Relaxed crystal structures

Li3Mn2FeO6 (C2/m), relaxed in r2SCAN+U+rVV10:
{"group": "C2/m", "cell": {"a": 12.423, "b": 3.012, "c": 5.954, "beta": 103.97}, "sites": [["Li", "2a", 0, 0, 0], ["Li", "4i", 0.3304, 0, 0.662], ["Mn", "4i", 0.3311, 0, 0.1686], ["Fe", "2c", 0, 0, 0.5], ["O", "4i", 0.1626, 0, 0.5887], ["O", "4i", 0.1745, 0, 0.0797], ["O", "4i", 0.49, 0, 0.2559]]}

Na3Mn2FeO6 (C2/m), relaxed in r2SCAN+U+rVV10:
{"group": "C2/m", "cell": {"a": 14.301, "b": 2.911, "c": 6.3, "beta": 104.93}, "sites": [["Na", "2a", 0, 0, 0], ["Na", "4i", 0.3338, 0, 0.669], ["Mn", "4i", 0.3371, 0, 0.1654], ["Fe", "2c", 0, 0, 0.5], ["O", "4i", 0.1585, 0, 0.6223], ["O", "4i", 0.1694, 0, 0.0427], ["O", "4i", 0.4991, 0, 0.2844]]}

Na3Mn2CrO6 (C2/m), relaxed in r2SCAN+U+rVV10:
{"group": "C2/m", "cell": {"a": 14.152, "b": 2.908, "c": 6.286, "beta": 105.63}, "sites": [["Na", "2a", 0, 0, 0], ["Na", "4i", 0.3341, 0, 0.6687], ["Mn", "4i", 0.3391, 0, 0.1652], ["Cr", "2c", 0, 0, 0.5], ["O", "4i", 0.1529, 0, 0.6181], ["O", "4i", 0.1701, 0, 0.0455], ["O", "4i", 0.4992, 0, 0.2851]]}

K3Mn2CrO6 (C2/m), relaxed in r2SCAN+U+rVV10:
{"group": "C2/m", "cell": {"a": 15.346, "b": 2.959, "c": 6.923, "beta": 109.93}, "sites": [["K", "2a", 0, 0, 0], ["K", "4i", 0.332, 0, 0.6672], ["Mn", "4i", 0.3413, 0, 0.1686], ["Cr", "2c", 0, 0, 0.5], ["O", "4i", 0.1459, 0, 0.6325], ["O", "4i", 0.1736, 0, 0.0248], ["O", "4i", 0.4955, 0, 0.3038]]}

Na3Mn2AuO6 (C2/m), relaxed in r2SCAN+U+rVV10:
{"group": "C2/m", "cell": {"a": 15.587, "b": 2.898, "c": 6.288, "beta": 99.81}, "sites": [["Na", "2a", 0, 0, 0], ["Na", "4i", 0.3334, 0, 0.6563], ["Mn", "4i", 0.3214, 0, 0.1587], ["Au", "2c", 0, 0, 0.5], ["O", "4i", 0.1843, 0, 0.6451], ["O", "4i", 0.1676, 0, 0.0407], ["O", "4i", 0.5069, 0, 0.2837]]}

Na3Mn2AuO6 (C2/m), relaxed in r2SCAN+U+rVV10:
{"group": "C2/m", "cell": {"a": 6.04, "b": 8.698, "c": 5.923, "beta": 117}, "sites": [["Au", "2a", 0, 0, 0], ["Mn", "4g", 0, 0.3395, 0], ["Na", "2d", 0, 0.5, 0.5], ["Na", "4h", 0, 0.1628, 0.5], ["O", "8j", 0.2077, 0.176, 0.2126], ["O", "4i", 0.6743, 0, 0.2292]]}

Na3Mn2AuO6 (P-1), relaxed in r2SCAN+U+rVV10:
{"group": "P-1", "cell": {"a": 3.272, "b": 7.928, "c": 5.515, "alpha": 76.83, "beta": 80.01, "gamma": 88.33}, "sites": [["Au", "1a", 0, 0, 0], ["Mn", "2i", 0.3101, 0.3394, 0.012], ["Na", "1g", 0, 0.5, 0.5], ["Na", "2i", 0.6215, 0.1655, 0.5183], ["O", "2i", 0.2079, 0.1187, 0.2427], ["O", "2i", -0.003, 0.2473, 0.8007], ["O", "2i", 0.6216, 0.435, 0.212]]}

Na3YMn2O6 (P-1), relaxed in r2SCAN+U+rVV10:
{"group": "P-1", "cell": {"a": 3.259, "b": 8.122, "c": 5.593, "alpha": 78.8, "beta": 76.56, "gamma": 82.05}, "sites": [["Y", "1a", 0, 0, 0], ["Mn", "2i", 0.3524, 0.3427, -0.0063], ["Na", "1g", 0, 0.5, 0.5], ["Na", "2i", 0.6949, 0.1879, 0.4889], ["O", "2i", 0.3666, 0.1141, 0.2068], ["O", "2i", 0.0701, 0.2576, 0.7794], ["O", "2i", 0.6415, 0.4333, 0.1981]]}

Na3BiMn2O6 (P-1), relaxed in r2SCAN+U+rVV10:
{"group": "P-1", "cell": {"a": 3.279, "b": 5.602, "c": 8.355, "alpha": 78.71, "beta": 81.82, "gamma": 76.67}, "sites": [["Na", "1a", 0, 0, 0], ["Na", "2i", 0.2986, 0.0095, 0.305], ["Bi", "1g", 0, 0.5, 0.5], ["Mn", "2i", 0.3492, 0.4969, 0.8469], ["O", "2i", 0.0806, 0.2781, 0.7647], ["O", "2i", 0.358, 0.3028, 0.0645], ["O", "2i", 0.3578, 0.7178, 0.6287]]}

K3NiMn2O6 (C2/m), relaxed in r2SCAN+U+rVV10:
{"group": "C2/m", "cell": {"a": 15.666, "b": 2.899, "c": 6.886, "beta": 107.7}, "sites": [["K", "2a", 0, 0, 0], ["K", "4i", 0.3335, 0, 0.6674], ["Mn", "4i", 0.3381, 0, 0.1719], ["Ni", "2c", 0, 0, 0.5], ["O", "4i", 0.1573, 0, 0.6381], ["O", "4i", 0.1689, 0, 0.0187], ["O", "4i", 0.4942, 0, 0.3146]]}

Na3GdMn2O6 (P-1), relaxed in r2SCAN+U+rVV10:
{"group": "P-1", "cell": {"a": 3.284, "b": 8.175, "c": 5.607, "alpha": 78.83, "beta": 76.63, "gamma": 81.86}, "sites": [["Gd", "1a", 0, 0, 0], ["Mn", "2i", 0.3495, 0.3442, 0.9943], ["Na", "1g", 0, 0.5, 0.5], ["Na", "2i", 0.6965, 0.1916, 0.4872], ["O", "2i", 0.3638, 0.1193, 0.2085], ["O", "2i", 0.0776, 0.2591, 0.7765], ["O", "2i", 0.6426, 0.4345, 0.1971]]}

Na3GdMn2O6 (P-1), relaxed in PBEsol:
{"group": "P-1", "cell": {"a": 3.307, "b": 8.095, "c": 5.625, "alpha": 79.07, "beta": 77.13, "gamma": 82.58}, "sites": [["Gd", "1a", 0, 0, 0], ["Mn", "2i", 0.3583, 0.3436, 0.9919], ["Na", "1g", 0, 0.5, 0.5], ["Na", "2i", 0.6982, 0.1914, 0.486], ["O", "2i", 0.3704, 0.1193, 0.2044], ["O", "2i", 0.09, 0.2594, 0.7774], ["O", "2i", 0.6295, 0.4362, 0.1959]]}

Na3GdMn2O6 (C2/m), relaxed in r2SCAN+U+rVV10:
{"group": "C2/m", "cell": {"a": 5.705, "b": 9.195, "c": 5.81, "beta": 111.38}, "sites": [["Gd", "2a", 0, 0, 0], ["Mn", "4g", 0, 0.3348, 0], ["Na", "2d", 0, 0.5, 0.5], ["Na", "4h", 0, 0.171, 0.5], ["O", "8j", 0.2191, 0.1883, 0.2143], ["O", "4i", 0.7005, 0, 0.1979]]}

Na3GdMn2O6 (P-1), relaxed in r2SCAN+U+rVV10:
{"group": "P-1", "cell": {"a": 3.297, "b": 8.143, "c": 6.569, "alpha": 56.86, "beta": 93.88, "gamma": 81.66}, "sites": [["Gd", "1a", 0, 0, 0], ["Mn", "2i", 0.3486, 0.344, 0.9968], ["Na", "1b", 0, 0, 0.5], ["Na", "2i", 0.3233, 0.3413, 0.4846], ["O", "2i", 0.5003, 0.0439, 0.2103], ["O", "2i", 0.9341, 0.3324, 0.7837], ["O", "2i", 0.7682, 0.3656, 0.1998]]}
